Relaxed surfaces of LaAgAl2 (R-3m)

Miller indices refer to the conventional cell with roughly a = 5.7 Å, c = 27.2 Å. A slab's termination, or an adsorbate's site, needn't be the most stable one. Unless it was free, the lattice is the bulk crystal's, which may come from another functional.

A (0001) slab (6 Ag, 12 Al and 6 La atoms), relaxed in r2SCAN:
24
Lattice="5.6999 0 0 0 9.8725 0 0 0 24.6991" pbc="T T F"
Ag 0 0.005 8.165
La 2.85 1.619 8.42
La 0 6.607 8.461
Al 1.434 4.139 10.102
Al 4.266 4.139 10.102
Al 2.85 6.559 10.117
Al 0 1.727 10.156
Al 1.473 9.005 10.178
Al 4.227 9.005 10.178
La 2.85 1.645 12.35
Ag 2.85 4.942 12.312
La 0 6.582 12.35
Ag 0 9.864 12.32
Ag 0 3.3 12.379
Ag 2.85 8.222 12.387
Al 0 1.564 14.543
Al 1.473 4.159 14.522
Al 4.227 4.159 14.522
Al 2.85 6.605 14.582
Al 1.434 9.024 14.597
Al 4.266 9.024 14.597
La 0 6.557 16.238
La 2.85 1.672 16.279
Ag 0 3.286 16.534

A (0001) slab with H2O added as an adsorbate (12 Ag, 24 Al, 2 H, 12 La and 1 O atoms), relaxed in r2SCAN with the first 30 atoms held:
51
Lattice="5.6999 9.8725 0 -5.6999 9.8725 0 0 0 24.6991" pbc="T T F"
Ag 0 0.005 6.915
Ag 0 9.877 6.915
La 0 6.607 7.211
La -2.85 11.492 7.17
La 2.85 11.492 7.17
La 0 16.479 7.211
Al 0 1.727 8.906
Al -1.434 4.139 8.852
Al 1.434 4.139 8.852
Al -2.85 6.559 8.867
Al 2.85 6.559 8.867
Al -4.227 9.005 8.928
Al -1.473 9.005 8.928
Al 1.473 9.005 8.928
Al 4.227 9.005 8.928
Al 0 11.6 8.906
Al -1.434 14.012 8.852
Al 1.434 14.012 8.852
Ag 0 3.3 11.129
Ag -2.85 4.942 11.062
Ag 2.85 4.942 11.062
La 0 6.582 11.1
Ag -2.85 8.222 11.137
Ag 2.85 8.222 11.137
Ag 0 9.864 11.07
La -2.85 11.518 11.1
La 2.85 11.518 11.1
Ag 0 13.172 11.129
La 0 16.454 11.1
Ag 0 19.736 11.07
Al -0.006 1.565 13.311
Al -1.473 4.156 13.274
Al 1.472 4.163 13.277
Al -2.85 6.603 13.331
Al 2.85 6.61 13.341
Al -4.274 9.015 13.343
Al -1.426 9.015 13.342
Al 0.006 11.438 13.311
Al -1.471 14.035 13.277
Al 1.472 14.029 13.274
Al 1.435 9.027 13.354
Al 4.265 9.026 13.354
La -0.008 6.568 14.998
La 2.85 11.552 15.035
La 0.008 16.44 14.999
La -2.85 11.533 15.064
Ag 0.001 3.319 15.296
Ag -0.001 13.192 15.298
H -3.632 13.251 17.246
H -2.074 13.253 17.24
O -2.852 12.684 17.414

A (0001) slab with H2O added as an adsorbate (12 Ag, 24 Al, 2 H, 12 La and 1 O atoms), relaxed in r2SCAN with the first 30 atoms held:
51
Lattice="5.6999 9.8725 0 -5.6999 9.8725 0 0 0 24.6991" pbc="T T F"
Ag 0 0.005 6.915
Ag 0 9.877 6.915
La 0 6.607 7.211
La -2.85 11.492 7.17
La 2.85 11.492 7.17
La 0 16.479 7.211
Al 0 1.727 8.906
Al -1.434 4.139 8.852
Al 1.434 4.139 8.852
Al -2.85 6.559 8.867
Al 2.85 6.559 8.867
Al -4.227 9.005 8.928
Al -1.473 9.005 8.928
Al 1.473 9.005 8.928
Al 4.227 9.005 8.928
Al 0 11.6 8.906
Al -1.434 14.012 8.852
Al 1.434 14.012 8.852
Ag 0 3.3 11.129
Ag -2.85 4.942 11.062
Ag 2.85 4.942 11.062
La 0 6.582 11.1
Ag -2.85 8.222 11.137
Ag 2.85 8.222 11.137
Ag 0 9.864 11.07
La -2.85 11.518 11.1
La 2.85 11.518 11.1
Ag 0 13.172 11.129
La 0 16.454 11.1
Ag 0 19.736 11.07
Al -0.003 1.562 13.289
Al 1.466 4.145 13.27
Al -1.469 4.154 13.289
Al -2.853 6.605 13.33
Al 2.866 6.605 13.334
Al -4.268 9.025 13.343
Al -1.435 9.028 13.349
Al 1.435 9.028 13.347
Al 0.004 11.439 13.303
Al -1.474 14.033 13.286
Al 1.472 14.028 13.281
Al 4.268 9.027 13.352
La 0.049 6.556 15.037
La -2.853 11.513 15.038
La 2.852 11.536 15.038
La 0.026 16.45 14.99
Ag 0.008 3.249 15.299
Ag -0.015 13.166 15.294
H 2.484 5.724 16.279
O 1.753 5.778 16.929
H 1.456 4.846 16.969

A (0001) slab with NH3 added as an adsorbate (12 Ag, 24 Al, 3 H, 12 La and 1 N atoms), relaxed in r2SCAN with the first 30 atoms held:
52
Lattice="5.6999 9.8725 0 -5.6999 9.8725 0 0 0 24.6991" pbc="T T F"
Ag 0 0.005 6.915
Ag 0 9.877 6.915
La 0 6.607 7.211
La -2.85 11.492 7.17
La 2.85 11.492 7.17
La 0 16.479 7.211
Al 0 1.727 8.906
Al -1.434 4.139 8.852
Al 1.434 4.139 8.852
Al -2.85 6.559 8.867
Al 2.85 6.559 8.867
Al -4.227 9.005 8.928
Al -1.473 9.005 8.928
Al 1.473 9.005 8.928
Al 4.227 9.005 8.928
Al 0 11.6 8.906
Al -1.434 14.012 8.852
Al 1.434 14.012 8.852
Ag 0 3.3 11.129
Ag -2.85 4.942 11.062
Ag 2.85 4.942 11.062
La 0 6.582 11.1
Ag -2.85 8.222 11.137
Ag 2.85 8.222 11.137
Ag 0 9.864 11.07
La -2.85 11.518 11.1
La 2.85 11.518 11.1
Ag 0 13.172 11.129
La 0 16.454 11.1
Ag 0 19.736 11.07
Al -0.009 1.566 13.306
Al -1.472 4.157 13.274
Al 1.468 4.162 13.281
Al -2.85 6.604 13.334
Al 2.85 6.607 13.337
Al -4.273 9.018 13.348
Al -1.427 9.018 13.348
Al 0.009 11.439 13.305
Al -1.468 14.035 13.281
Al 1.471 14.03 13.274
Al 1.435 9.024 13.354
Al 4.265 9.024 13.354
La -0.004 6.561 14.993
La 2.85 11.549 15.036
La 0.004 16.433 14.994
La -2.85 11.534 15.067
Ag -0.008 3.302 15.304
Ag 0.008 13.174 15.304
N -2.857 12.092 17.707
H -3.666 12.707 17.779
H -2.021 12.666 17.804
H -2.887 11.444 18.486

A (0001) slab with NH3 added as an adsorbate (12 Ag, 24 Al, 3 H, 12 La and 1 N atoms), relaxed in r2SCAN with the first 30 atoms held:
52
Lattice="5.6999 9.8725 0 -5.6999 9.8725 0 0 0 24.6991" pbc="T T F"
Ag 0 0.005 6.915
Ag 0 9.877 6.915
La 0 6.607 7.211
La -2.85 11.492 7.17
La 2.85 11.492 7.17
La 0 16.479 7.211
Al 0 1.727 8.906
Al -1.434 4.139 8.852
Al 1.434 4.139 8.852
Al -2.85 6.559 8.867
Al 2.85 6.559 8.867
Al -4.227 9.005 8.928
Al -1.473 9.005 8.928
Al 1.473 9.005 8.928
Al 4.227 9.005 8.928
Al 0 11.6 8.906
Al -1.434 14.012 8.852
Al 1.434 14.012 8.852
Ag 0 3.3 11.129
Ag -2.85 4.942 11.062
Ag 2.85 4.942 11.062
La 0 6.582 11.1
Ag -2.85 8.222 11.137
Ag 2.85 8.222 11.137
Ag 0 9.864 11.07
La -2.85 11.518 11.1
La 2.85 11.518 11.1
Ag 0 13.172 11.129
La 0 16.454 11.1
Ag 0 19.736 11.07
Al 0.001 1.575 13.301
Al -1.467 4.155 13.278
Al 1.465 4.151 13.281
Al -2.838 6.604 13.333
Al 2.842 6.604 13.333
Al -4.266 9.032 13.35
Al 1.432 9.023 13.349
Al -0.003 11.434 13.293
Al -1.476 14.024 13.284
Al 1.474 14.023 13.281
Al -1.433 9.025 13.358
Al 4.265 9.031 13.352
La 0.014 6.559 14.99
La -2.858 11.546 15.037
La 2.853 11.529 15.037
La 0.039 16.429 15.026
Ag -0.016 3.293 15.315
Ag 0.003 13.13 15.295
H 2.052 15.413 16.982
N 1.265 15.907 17.404
H 0.782 15.217 17.97
H 1.645 16.614 18.025
